Relaxed structures from a DFT study of an ordered monolayer of the phosphonic acid C10H6F17O3P (R-PO(OH)2 → RPO3H* + ½ H2, R = 1H,1H,2H,2H-perfluorodecyl) on bare Ag(111)

They can include metastable forms, forms that only their symmetry keeps from distorting, and reference structures, such as a clean host or a free molecule. Many lattices were held, and may come from another functional. Learned potentials proposed many of the starting structures, and made any amorphous part.

A free molecule (10 C, 17 F, 6 H, 3 O and 1 P atoms), relaxed in rev-vdW-DF2:
37
pbc="F F F"
O -0.522 1.294 -6.238
P -1.017 -0.247 -6.212
O -1.988 -0.571 -7.273
O 0.358 -1.083 -6.214
C -1.546 -0.505 -4.508
C -0.488 -0.119 -3.469
C -1.013 -0.31 -2.061
F -2.109 0.504 -1.832
F -1.431 -1.613 -1.878
C 0.047 0.009 -0.963
F 1.015 -0.961 -1.022
F 0.631 1.212 -1.268
C -0.5 0.098 0.504
F -1.1 1.315 0.667
F -1.429 -0.88 0.7
C 0.615 -0.057 1.597
F 1.714 0.654 1.21
F 0.949 -1.378 1.69
C 0.178 0.448 3.019
F 0.244 1.811 3.037
F -1.111 0.064 3.25
C 1.077 -0.113 4.178
F 0.713 -1.405 4.426
F 2.382 -0.091 3.777
C 0.962 0.701 5.511
F -0.347 1.02 5.739
F 1.683 1.851 5.391
C 1.488 -0.059 6.773
F 1.576 0.811 7.803
F 0.648 -1.055 7.125
F 2.714 -0.579 6.536
H -1.006 1.799 -6.919
H 0.679 -1.287 -7.113
H -2.463 0.092 -4.378
H -1.826 -1.567 -4.419
H 0.415 -0.738 -3.583
H -0.191 0.934 -3.585

A free molecule (10 C, 17 F, 6 H, 3 O and 1 P atoms), relaxed in rev-vdW-DF2:
37
pbc="F F F"
O -0.747 0.013 -7.392
P 0.035 0.74 -6.182
O -0.055 2.214 -6.209
O 1.522 0.129 -6.252
C -0.593 -0.096 -4.714
C 0.094 0.426 -3.447
C -0.485 -0.226 -2.208
F -1.836 0.052 -2.094
F -0.359 -1.598 -2.287
C 0.204 0.242 -0.89
F 1.482 -0.257 -0.885
F 0.28 1.611 -0.911
C -0.513 -0.181 0.437
F -0.954 -1.465 0.323
F -1.589 0.64 0.625
C 0.408 -0.089 1.706
F 1.245 -1.168 1.715
F 1.155 1.051 1.63
C -0.393 -0.065 3.056
F -1.416 -0.965 2.979
F -0.913 1.185 3.232
C 0.483 -0.42 4.308
F 0.681 -1.771 4.335
F 1.694 0.2 4.195
C -0.165 0.017 5.666
F -1.501 -0.269 5.647
F -0.002 1.361 5.82
C 0.444 -0.68 6.926
F 0.11 -1.986 6.972
F -0.04 -0.075 8.034
F 1.792 -0.569 6.924
H -1.218 0.666 -7.944
H 2.134 0.688 -6.768
H -0.449 -1.18 -4.836
H -1.676 0.1 -4.681
H 1.173 0.208 -3.47
H -0.03 1.515 -3.36

A free molecule (10 C, 17 F, 6 H, 3 O and 1 P atoms), relaxed in rev-vdW-DF2:
37
pbc="F F F"
O -0.071 -0.185 -7.402
P 0.41 0.736 -6.165
O 0.009 2.151 -6.205
O 2.014 0.56 -6.143
C -0.197 -0.207 -4.746
C 0.252 0.448 -3.436
C -0.242 -0.334 -2.236
F -1.624 -0.404 -2.231
F 0.227 -1.633 -2.285
C 0.205 0.285 -0.877
F -0.044 1.632 -0.92
F 1.56 0.102 -0.759
C -0.498 -0.292 0.4
F -0.601 -1.647 0.285
F -1.754 0.241 0.477
C 0.264 0.032 1.735
F 1.33 -0.815 1.845
F 0.723 1.317 1.683
C -0.629 -0.12 3.017
F -1.451 0.966 3.106
F -1.391 -1.246 2.895
C 0.201 -0.228 4.346
F 1.244 0.652 4.293
F 0.7 -1.495 4.449
C -0.637 0.085 5.633
F -1.868 -0.498 5.528
F -0.794 1.435 5.739
C 0.012 -0.424 6.962
F 1.311 -0.051 7.03
F -0.65 0.118 8.008
F -0.066 -1.767 7.055
H -0.357 0.355 -8.164
H 2.331 -0.275 -6.534
H -1.296 -0.222 -4.817
H 0.16 -1.246 -4.823
H 1.351 0.5 -3.373
H -0.135 1.475 -3.369

A slab (16 Ag, 10 C, 17 F, 5 H, 3 O and 1 P atoms), relaxed in rev-vdW-DF2 with the first 8 atoms held:
52
Lattice="-5.7651 0 0 0 -4.9927 0 0 0 42" pbc="T T F"
Ag -2.882 -3.328 1
Ag 0 -3.328 1
Ag -4.324 -0.832 1
Ag -1.441 -0.832 1
Ag -4.324 -4.161 3.354
Ag -1.441 -4.161 3.354
Ag -2.883 -1.664 3.354
Ag 0 -1.664 3.354
Ag -5.764 -4.975 5.717
Ag -2.89 -4.968 5.73
Ag -4.319 -2.485 5.727
Ag -1.439 -2.484 5.72
Ag -4.331 -0.805 8.021
Ag -1.444 -0.821 8.043
Ag -2.85 -3.324 8.077
Ag -0.007 -3.317 8.064
O -2.784 -2.791 10.308
O -4.665 -0.984 10.301
H -4.956 -4.376 10.613
O -5.262 -3.409 10.584
P -4.111 -2.302 10.862
C -4 -2.102 12.654
H -5.748 -0.786 12.702
H -3.206 -1.353 12.819
H -3.662 -3.048 13.108
H -0.305 -2.448 13.252
C -5.328 -1.635 13.267
F -1.144 -4.635 14.731
C -5.119 -1.19 14.702
F -4.245 -0.113 14.735
F -1.586 -1.759 15.245
F -4.545 -2.203 15.432
C -0.677 -0.748 15.407
C -0.567 -0.406 16.934
F -2.386 -3.852 16.986
F -5.43 -4.384 17.07
F -2.816 -0.987 17.466
C -1.916 -4.966 17.62
F -0.101 -1.512 17.582
C -1.787 -4.65 19.158
F -3.593 -3.087 19.241
F -0.886 -3.638 19.317
F -4.05 -0.225 19.683
C -3.133 -4.219 19.848
F -1.323 -0.772 19.792
C -3.013 -3.931 21.385
F -4.867 -2.392 21.523
F -2.118 -2.921 21.585
F -5.265 -4.497 22.025
F -2.571 -0.059 22.026
C -4.349 -3.506 22.084
F -4.078 -3.248 23.384

A slab (16 Ag, 10 C, 17 F, 5 H, 3 O and 1 P atoms), relaxed in rev-vdW-DF2 with the first 8 atoms held:
52
Lattice="-5.7651 0 0 0 -4.9927 0 0 0 42" pbc="T T F"
Ag -2.882 -3.328 1
Ag 0 -3.328 1
Ag -4.324 -0.832 1
Ag -1.441 -0.832 1
Ag -4.324 -4.161 3.354
Ag -1.441 -4.161 3.354
Ag -2.883 -1.664 3.354
Ag 0 -1.664 3.354
Ag -2.884 -4.973 5.723
Ag -0.009 -4.972 5.712
Ag -4.317 -2.477 5.728
Ag -1.437 -2.476 5.734
Ag -2.856 -3.291 8.049
Ag -4.354 -0.838 8.02
Ag -5.756 -3.317 8.069
Ag -1.441 -0.81 8.073
O -4.587 -0.093 10.155
O -2.667 -3.361 10.43
O -2.135 -0.8 10.544
H -2.401 -1.777 10.643
P -3.281 -4.699 10.84
C -3.637 -4.716 12.622
H -4.321 -3.863 12.771
H -4.238 -0.625 12.813
H -1.579 -4.133 13.14
F -1.558 -1.746 13.115
C -2.457 -4.604 13.606
C -2.026 -0.95 14.146
H -2.742 -3.976 14.462
F -3.094 -1.636 14.714
F -5.703 -0.023 14.816
F -0.293 -2.175 15.22
C -0.88 -0.941 15.214
F -2.191 -4.565 16.687
C -1.307 -0.62 16.689
F -5.461 -3.959 17.244
F -1.934 -1.714 17.201
F -4.823 -1.093 17.364
C -0.086 -0.223 17.603
C -0.372 -0.233 19.143
F -1.37 -4.328 19.4
F -4.253 -3.772 19.508
F -0.789 -1.478 19.511
C -4.885 -4.864 20.025
F -4.02 -0.93 19.991
C -5.239 -4.55 21.52
F -0.018 -3.303 21.587
F -3.009 -3.805 22.007
F -0.383 -0.463 21.984
C -4.009 -4.578 22.487
F -3.553 -0.844 22.659
F -4.393 -4.094 23.689

A slab (16 Ag, 10 C, 17 F, 5 H, 3 O and 1 P atoms), relaxed in rev-vdW-DF2 with the first 8 atoms held:
52
Lattice="-5.7651 0 0 0 -4.9927 0 0 0 42" pbc="T T F"
Ag -2.882 -3.328 1
Ag 0 -3.328 1
Ag -4.324 -0.832 1
Ag -1.441 -0.832 1
Ag -4.324 -4.161 3.354
Ag -1.441 -4.161 3.354
Ag -2.883 -1.664 3.354
Ag 0 -1.664 3.354
Ag -5.755 -4.979 5.731
Ag -2.877 -4.979 5.727
Ag -4.329 -2.482 5.716
Ag -1.437 -2.471 5.721
Ag -2.882 -3.305 8.046
Ag -0.009 -3.32 8.042
Ag -4.285 -0.798 8.043
Ag -1.439 -0.811 8.073
O -4.176 -1.401 10.228
O -0.321 -3.154 10.381
H -0.593 -4.738 10.628
O -0.874 -0.719 10.554
P -5.494 -1.825 10.859
H -3.886 -0.174 12.604
C -5.305 -1.857 12.666
H -5.284 -2.907 12.996
H -3.153 -1.737 12.988
H -0.451 -1.411 13.096
C -4.048 -1.117 13.151
F -2.446 -4.177 14.617
C -4.187 -0.791 14.627
F -5.135 -4.783 14.785
F -1.925 -1.291 15.105
F -4.64 -1.891 15.316
C -2.862 -0.306 15.296
C -2.947 -4.984 16.831
F -1.111 -3.46 16.853
F -3.851 -3.978 17.007
F -0.704 -0.588 17.394
C -1.594 -4.552 17.511
F -3.401 -1.113 17.459
C -1.736 -4.198 19.04
F -5.522 -2.864 19.091
F -2.543 -3.105 19.16
F -2.322 -0.26 19.674
F -5.351 -4.98 19.75
C -0.383 -3.87 19.768
C -0.551 -3.412 21.261
F -1.139 -2.183 21.285
F -4.113 -2.468 21.44
F -1.346 -4.296 21.933
C -4.979 -3.295 22.065
F -4.398 -4.502 22.231
F -5.261 -2.782 23.286

A slab (20 Ag, 10 C, 17 F, 5 H, 3 O and 1 P atoms), relaxed in rev-vdW-DF2 with the first 10 atoms held:
56
Lattice="-7.2064 2.4964 0 0 -4.9927 0 0 0 42" pbc="T T F"
Ag -2.882 -3.328 1
Ag 0 -3.328 1
Ag -4.324 -0.832 1
Ag -1.441 -0.832 1
Ag -5.765 1.664 1
Ag -1.441 -4.161 3.354
Ag -5.765 -1.664 3.354
Ag -2.883 -1.664 3.354
Ag 0 -1.664 3.354
Ag -4.324 0.832 3.354
Ag -4.327 -2.535 5.725
Ag -1.455 -2.534 5.72
Ag -5.769 -0.029 5.718
Ag -2.883 -0.028 5.695
Ag -7.205 2.465 5.716
Ag -4.321 -0.903 8.007
Ag -2.859 -3.381 8.103
Ag -0.02 -3.359 8.082
Ag -1.436 -0.892 8.059
Ag -5.805 1.653 8.073
O -3.64 0.03 10.022
O -5.454 1.844 10.395
H -5.699 -1.537 10.83
O -5.978 -0.567 10.91
P -4.817 0.535 10.875
H -2.767 -2.67 12.027
H -2.069 0.696 12.197
C -2.819 -3.605 12.611
C -4.22 0.753 12.567
H -4.202 -0.235 13.055
H -4.96 1.369 13.104
F -0.751 -1.703 13.613
F -0.178 -3.844 13.768
C -2.471 -3.281 14.052
C -0.983 -2.87 14.3
F -3.276 -2.245 14.493
F -2.738 0.621 14.853
F -5.467 -0.62 15.526
F -6.14 1.496 15.486
C -0.595 -2.68 15.812
C -6.326 0.283 16.086
F -0.778 -3.88 16.436
F -1.437 -1.755 16.358
F -4.111 -3.139 17.16
F -3.69 -0.292 17.555
C -5.971 0.414 17.617
C -4.469 0.772 17.91
F -6.238 -0.776 18.226
F -6.759 1.383 18.168
F -2.009 -2.958 18.979
C -4.182 1.116 19.415
F -4.709 -2.651 19.694
F -2.085 -0.043 19.701
C -2.663 -3.82 19.789
F -4.768 0.189 20.227
F -2.554 -3.383 21.065

A slab (20 Ag, 10 C, 17 F, 5 H, 3 O and 1 P atoms), relaxed in rev-vdW-DF2 with the first 10 atoms held:
56
Lattice="-7.2064 2.4964 0 0 -4.9927 0 0 0 42" pbc="T T F"
Ag -2.882 -3.328 1
Ag 0 -3.328 1
Ag -4.324 -0.832 1
Ag -1.441 -0.832 1
Ag -5.765 1.664 1
Ag -1.441 -4.161 3.354
Ag -5.765 -1.664 3.354
Ag -2.883 -1.664 3.354
Ag 0 -1.664 3.354
Ag -4.324 0.832 3.354
Ag -4.331 -2.517 5.713
Ag -1.44 -2.535 5.71
Ag -5.777 -0.041 5.715
Ag -2.899 -0.03 5.713
Ag -0.007 -0.038 5.718
Ag -5.783 1.657 8.008
Ag -2.89 -3.359 8.058
Ag -0.053 -3.392 8.064
Ag -4.32 -0.866 8.101
Ag -1.48 -0.887 8.077
O -5.113 0.723 10.029
O -6.932 -1.085 10.393
H -7.18 2.299 10.812
O -0.255 -1.167 10.885
P -6.301 0.226 10.87
H -4.291 -1.572 12.095
H -3.581 0.055 12.196
C -4.333 -0.614 12.641
C -5.729 0.028 12.574
H -5.71 1.024 13.046
H -6.479 -0.574 13.113
F -2.249 -2.455 13.649
F -1.694 -0.308 13.787
C -3.976 -0.883 14.091
C -2.485 -1.287 14.332
F -4.781 -1.894 14.584
F -4.224 0.241 14.851
F -0.384 -3.118 15.515
F -6.971 1.511 15.501
C -2.082 -1.478 15.839
C -0.588 -1.897 16.096
F -2.89 -2.438 16.373
F -2.303 -0.296 16.487
F -5.645 -1.068 17.262
F -5.112 1.088 17.403
C -0.207 -1.993 17.624
C -5.918 0.107 17.902
F -1.02 -2.919 18.208
F -0.427 -0.779 18.208
F -3.724 -1.602 19.105
F -3.233 0.534 19.281
C -5.563 -0.078 19.419
C -4.066 -0.44 19.704
F -6.324 -1.08 19.944
F -5.83 1.08 20.09
F -3.916 -0.585 21.041

A slab (20 Ag, 10 C, 17 F, 5 H, 3 O and 1 P atoms), relaxed in rev-vdW-DF2 with the first 10 atoms held:
56
Lattice="-7.2064 2.4964 0 0 -4.9927 0 0 0 42" pbc="T T F"
Ag -2.882 -3.328 1
Ag 0 -3.328 1
Ag -4.324 -0.832 1
Ag -1.441 -0.832 1
Ag -5.765 1.664 1
Ag -1.441 -4.161 3.354
Ag -5.765 -1.664 3.354
Ag -2.883 -1.664 3.354
Ag 0 -1.664 3.354
Ag -4.324 0.832 3.354
Ag -4.334 -2.516 5.711
Ag -1.442 -2.533 5.71
Ag -5.779 -0.04 5.717
Ag -2.9 -0.028 5.715
Ag -0.009 -0.037 5.719
Ag -5.784 1.66 8.01
Ag -2.893 -3.356 8.059
Ag -0.055 -3.387 8.063
Ag -4.323 -0.862 8.103
Ag -1.484 -0.882 8.079
O -5.148 0.756 10.048
O -6.97 -1.052 10.39
H -0.018 -0.166 10.81
O -0.3 -1.135 10.881
P -6.344 0.259 10.875
H -4.353 -1.547 12.111
H -3.64 0.077 12.234
C -5.792 0.054 12.586
C -4.399 -0.593 12.665
H -6.551 -0.548 13.114
H -5.775 1.048 13.062
F -2.341 -2.456 13.675
F -1.769 -0.315 13.84
C -4.057 -0.873 14.118
C -2.573 -1.293 14.368
F -4.876 -1.878 14.601
F -4.302 0.251 14.879
F -0.486 -3.145 15.538
F -7.068 1.483 15.556
C -2.183 -1.503 15.876
C -0.691 -1.932 16.134
F -2.997 -2.464 16.397
F -2.402 -0.327 16.534
F -5.761 -1.131 17.301
F -5.221 1.023 17.444
C -0.318 -2.05 17.661
C -6.031 0.045 17.942
F -1.136 -2.984 18.227
F -0.54 -0.844 18.26
F -3.861 -1.691 19.156
F -3.343 0.44 19.308
C -5.68 -0.141 19.459
C -4.186 -0.519 19.744
F -6.453 -1.131 19.989
F -5.933 1.022 20.128
F -4.033 -0.652 21.082

A slab (20 Ag, 10 C, 17 F, 5 H, 3 O and 1 P atoms), relaxed in rev-vdW-DF2 with the first 10 atoms held:
56
Lattice="-7.2064 2.4964 0 0 -4.9927 0 0 0 42" pbc="T T F"
Ag -2.882 -3.328 1
Ag 0 -3.328 1
Ag -4.324 -0.832 1
Ag -1.441 -0.832 1
Ag -5.765 1.664 1
Ag -1.441 -4.161 3.354
Ag -5.765 -1.664 3.354
Ag -2.883 -1.664 3.354
Ag 0 -1.664 3.354
Ag -4.324 0.832 3.354
Ag -4.331 -2.524 5.694
Ag -1.431 -2.53 5.725
Ag -5.784 -0.036 5.736
Ag -2.89 -0.028 5.696
Ag -0.001 -0.019 5.722
Ag -2.884 -3.362 8.044
Ag -4.293 -0.861 8.028
Ag -5.785 1.63 8.019
Ag -1.459 -0.869 8.061
Ag -0.05 -3.356 8.159
O -5.208 -3.112 10.255
O -7.114 -1.347 10.463
O -4.632 -0.678 10.483
H -4.939 0.289 10.545
P -5.735 -1.808 10.882
H -3.558 -2.862 12.287
C -5.537 -1.994 12.673
H -3.524 -1.202 12.913
C -4.042 -2.168 12.996
H -6.13 2.119 12.977
H -5.957 -1.117 13.189
F -1.669 -3.664 13.986
C -3.817 -2.724 14.384
F -1.78 -1.513 14.518
F -4.305 0.972 14.46
C -2.307 -2.749 14.788
F -4.493 -1.984 15.33
F -6.914 -0.015 15.93
F -0.245 -4.662 16.077
C -2.01 -3.082 16.291
C -0.498 -3.419 16.581
F -2.764 0.837 16.664
F -2.381 -2.004 17.042
F -5.011 -0.458 17.827
F -5.632 -2.592 17.91
C -0.125 -3.407 18.108
C -5.855 -1.348 18.426
F -0.294 -2.141 18.589
F -0.987 -4.246 18.755
F -3.684 -2.972 19.745
F -3.167 -0.836 19.783
C -5.504 -1.405 19.952
C -4.013 -1.77 20.266
F -5.75 -0.192 20.527
F -6.285 -2.346 20.556
F -3.868 -1.829 21.61

A slab (24 Ag, 10 C, 17 F, 5 H, 3 O and 1 P atoms), relaxed in rev-vdW-DF2 with the first 12 atoms held:
60
Lattice="-8.6477 0 0 0 -4.9927 0 0 0 42" pbc="T T F"
Ag -5.765 -3.328 1
Ag -2.882 -3.328 1
Ag 0 -3.328 1
Ag -7.206 -0.832 1
Ag -4.324 -0.832 1
Ag -1.441 -0.832 1
Ag -7.206 -4.161 3.354
Ag -4.324 -4.161 3.354
Ag -1.441 -4.161 3.354
Ag -5.765 -1.664 3.354
Ag -2.883 -1.664 3.354
Ag 0 -1.664 3.354
Ag -7.208 -2.493 5.708
Ag -4.324 -2.49 5.733
Ag -1.437 -2.497 5.711
Ag -5.758 -0.001 5.722
Ag -2.884 -0.006 5.737
Ag -0.014 -0.008 5.727
Ag -2.877 -3.363 8.019
Ag -8.608 -3.356 8.062
Ag -5.785 -3.311 8.076
Ag -7.213 -0.839 8.081
Ag -4.372 -0.801 8.08
Ag -1.401 -0.843 8.092
O -2.116 -2.355 9.982
O -3.913 -0.524 10.377
H -4.11 -3.879 10.895
P -3.24 -1.804 10.883
O -4.366 -2.919 11.071
H -1.113 -4.964 11.664
H -0.41 -1.581 11.956
C -1.113 -0.833 12.355
C -2.514 -1.452 12.503
F -7.492 -4.039 12.794
H -3.202 -0.78 13.04
H -2.457 -2.39 13.074
F -7.053 -1.149 13.36
C -0.611 -0.345 13.702
C -7.73 -0.018 13.734
F -1.296 -4.185 14.066
F -5.256 -3.388 14.259
F -0.869 -1.282 14.673
F -5.002 -0.502 14.908
C -7.176 -4.523 15.122
C -5.619 -4.309 15.199
F -7.783 -3.338 15.421
F -3.178 -2.687 15.809
F -7.513 -0.453 16.068
F -2.944 -4.81 16.428
C -5.115 -3.825 16.614
C -3.56 -3.628 16.723
F -5.716 -2.635 16.902
F -1.075 -2.017 17.389
F -5.489 -4.747 17.547
F -0.845 -4.11 18.017
C -3.058 -3.167 18.135
C -1.51 -2.957 18.25
F -3.65 -1.981 18.459
F -3.402 -4.103 19.066
F -1.236 -2.548 19.511

A slab (24 Ag, 10 C, 17 F, 5 H, 3 O and 1 P atoms), relaxed in rev-vdW-DF2 with the first 12 atoms held:
60
Lattice="-8.6477 0 0 0 -4.9927 0 0 0 42" pbc="T T F"
Ag -5.765 -3.328 1
Ag -2.882 -3.328 1
Ag 0 -3.328 1
Ag -7.206 -0.832 1
Ag -4.324 -0.832 1
Ag -1.441 -0.832 1
Ag -7.206 -4.161 3.354
Ag -4.324 -4.161 3.354
Ag -1.441 -4.161 3.354
Ag -5.765 -1.664 3.354
Ag -2.883 -1.664 3.354
Ag 0 -1.664 3.354
Ag -2.871 -4.987 5.748
Ag -7.198 -2.491 5.702
Ag -4.312 -2.503 5.718
Ag -1.44 -2.489 5.741
Ag -5.749 -0.009 5.714
Ag -0.002 -0.003 5.716
Ag -4.371 -0.826 8.046
Ag -5.796 -3.352 8.052
Ag -2.864 -3.353 8.087
Ag -8.614 -3.32 8.061
Ag -7.195 -0.842 8.077
Ag -1.381 -0.815 8.077
O -3.725 -2.16 9.966
O -1.706 -0.54 10.322
H -4.414 -4.47 10.937
P -2.884 -1.289 10.917
H -5.659 -1.614 11.722
C -4.036 -0.151 11.726
F -6.896 -4.335 11.869
O -2.369 -2.26 12.1
H -1.403 -2.199 12.239
H -3.469 -4.518 12.431
C -5.175 -0.906 12.416
C -6.244 -4.953 12.923
F -7.885 -1.662 12.993
H -4.791 -1.488 13.269
F -0.551 -4.316 13.366
F -5.687 -3.947 13.69
C -7.314 -0.695 13.795
C -8.469 -4.824 14.407
F -1.282 -1.697 14.696
F -2.694 -4.241 14.85
F -6.652 -1.313 14.819
F -7.923 -3.799 15.122
C -0.79 -0.614 15.371
C -2.012 -4.771 15.908
F -3.594 -1.563 15.962
F -4.923 -4.184 16.362
F -0.071 -1.043 16.446
F -1.515 -3.76 16.678
C -3.04 -0.604 16.766
C -4.213 -4.756 17.375
F -5.787 -1.586 17.56
F -2.373 -1.204 17.793
F -3.7 -3.777 18.176
C -5.23 -0.571 18.253
F -6.211 -4.715 18.637
F -4.629 -1.066 19.356

A slab (24 Ag, 10 C, 17 F, 5 H, 3 O and 1 P atoms), relaxed in rev-vdW-DF2 with the first 12 atoms held:
60
Lattice="-1.4413 7.4891 0 -5.7651 0 0 0 0 42" pbc="T T F"
Ag -5.765 1.664 1
Ag -2.882 1.664 1
Ag -4.324 4.161 1
Ag -1.441 4.161 1
Ag -5.765 6.657 1
Ag -2.882 6.657 1
Ag -4.324 0.832 3.354
Ag -1.441 0.832 3.354
Ag -5.765 3.329 3.354
Ag -2.883 3.329 3.354
Ag -4.324 5.825 3.354
Ag -1.441 5.825 3.354
Ag -2.86 0.039 5.695
Ag -5.742 0.051 5.718
Ag -4.301 2.531 5.713
Ag -1.41 2.546 5.738
Ag -5.748 5.023 5.716
Ag -2.856 5.024 5.721
Ag -2.833 1.674 8.049
Ag -4.28 4.223 8.03
Ag -5.735 1.657 8.093
Ag -1.435 4.226 8.083
Ag -5.723 6.702 8.052
Ag -2.86 6.711 8.067
O -4.847 2.887 9.932
O -1.276 4.207 10.37
P -5.757 3.617 10.936
H -4.389 5.54 10.93
C -4.734 4.875 11.742
H -1.192 2.168 12.069
H -3.838 4.378 12.148
F -3.04 0.251 12.213
O -6.101 2.632 12.159
H -6.441 6.055 12.434
C -5.481 5.669 12.819
C -4.659 6.856 13.272
H -5.7 5.034 13.691
F -3.391 6.466 13.674
F -5.008 0.742 14.014
F -2.285 1.944 14.084
C -3.851 0.162 14.456
C -2.935 1.269 15.083
F -4.275 3.243 15.087
F -5.61 6.76 15.451
F -2.003 0.665 15.874
C -3.702 2.337 15.939
F -1.557 3.335 16.331
F -3.077 5.408 16.431
F -4.684 1.724 16.657
C -2.759 3.105 16.937
C -3.336 4.487 17.404
F -4.688 4.379 17.562
F -2.562 2.314 18.031
F -2.062 7.235 18.214
F -1.388 4.714 18.783
C -2.726 4.991 18.755
F -4.169 6.907 18.775
C -2.891 6.524 19.006
F -3.339 4.335 19.78
F -2.583 6.787 20.295

A slab (24 Ag atoms), relaxed in rev-vdW-DF2 with the first 12 atoms held:
24
Lattice="-1.4413 7.4891 0 -5.7651 0 0 0 0 42" pbc="T T F"
Ag -5.765 1.664 1
Ag -2.883 1.664 1
Ag -4.324 4.161 1
Ag -1.441 4.161 1
Ag -5.765 6.657 1
Ag -2.883 6.657 1
Ag -4.324 0.832 3.354
Ag -1.441 0.832 3.354
Ag -5.765 3.329 3.354
Ag -2.883 3.329 3.354
Ag -4.324 5.825 3.354
Ag -1.441 5.825 3.354
Ag -5.743 0.037 5.715
Ag -2.862 0.036 5.715
Ag -4.304 2.534 5.715
Ag -1.42 2.533 5.715
Ag -5.743 5.029 5.715
Ag -2.863 5.03 5.715
Ag -5.741 1.704 8.084
Ag -2.859 1.703 8.084
Ag -4.301 4.2 8.083
Ag -1.416 4.2 8.083
Ag -5.742 6.695 8.082
Ag -2.859 6.696 8.085

A slab (24 Ag, 10 C, 17 F, 5 H, 3 O and 1 P atoms), relaxed in rev-vdW-DF2 with the first 12 atoms held:
60
Lattice="-8.6477 0 0 0 -4.9927 0 0 0 42" pbc="T T F"
Ag -5.765 -3.328 1
Ag -2.882 -3.328 1
Ag 0 -3.328 1
Ag -7.206 -0.832 1
Ag -4.324 -0.832 1
Ag -1.441 -0.832 1
Ag -7.206 -4.161 3.354
Ag -4.324 -4.161 3.354
Ag -1.441 -4.161 3.354
Ag -5.765 -1.664 3.354
Ag -2.883 -1.664 3.354
Ag 0 -1.664 3.354
Ag -2.899 -4.99 5.736
Ag -7.205 -2.502 5.706
Ag -1.447 -2.494 5.704
Ag -5.752 -0.007 5.735
Ag 0 -0.002 5.702
Ag -4.325 -2.477 5.755
Ag -5.753 -3.314 8.013
Ag -0.032 -3.339 8.042
Ag -7.248 -0.839 8.015
Ag -2.857 -3.324 8.084
Ag -1.439 -0.842 8.068
Ag -4.28 -0.825 8.173
O -6.326 -3.565 10.227
H -6.603 -1.971 10.518
O -6.919 -1.008 10.451
O -4.439 -0.346 10.509
P -5.825 -4.867 10.88
H -8.021 -3.73 12.053
C -6.131 -4.649 12.656
H -8.192 -0.36 12.747
C -7.641 -4.406 12.838
H -5.531 -3.786 12.989
H -5.791 -0.541 13.217
F -1.23 -2.613 13.32
F -1.524 -4.708 13.997
C -7.995 -3.781 14.167
C -0.89 -3.53 14.288
F -7.357 -2.554 14.312
F -3.337 -1.858 14.826
F -7.583 -4.573 15.211
F -3.585 -3.973 15.444
C -1.411 -3.011 15.67
C -2.97 -2.794 15.753
F -0.788 -1.826 15.935
F -5.346 -1.035 16.415
F -1.066 -3.921 16.627
F -5.682 -3.188 16.834
C -3.477 -2.322 17.167
C -5.027 -2.067 17.251
F -2.833 -1.163 17.488
F -7.347 -0.242 18.047
F -3.158 -3.277 18.087
F -7.835 -2.366 18.337
C -5.547 -1.716 18.688
C -7.066 -1.343 18.771
F -4.841 -0.655 19.177
F -5.359 -2.79 19.508
F -7.369 -1.095 20.067

A slab (24 Ag atoms), relaxed in rev-vdW-DF2 with the first 12 atoms held:
24
Lattice="-8.6477 0 0 0 -4.9927 0 0 0 42" pbc="T T F"
Ag -5.765 -3.328 1
Ag -2.882 -3.328 1
Ag 0 -3.328 1
Ag -7.206 -0.832 1
Ag -4.324 -0.832 1
Ag -1.441 -0.832 1
Ag -7.206 -4.161 3.354
Ag -4.324 -4.161 3.354
Ag -1.441 -4.161 3.354
Ag -5.765 -1.664 3.354
Ag -2.883 -1.664 3.354
Ag 0 -1.664 3.354
Ag -5.766 -4.992 5.716
Ag -2.884 -4.991 5.717
Ag 0 -4.991 5.716
Ag -7.207 -2.495 5.716
Ag -4.323 -2.496 5.716
Ag -1.443 -2.494 5.716
Ag -5.767 -3.333 8.074
Ag -2.886 -3.329 8.076
Ag -0.003 -3.333 8.078
Ag -7.208 -0.835 8.077
Ag -4.324 -0.837 8.073
Ag -1.445 -0.838 8.073
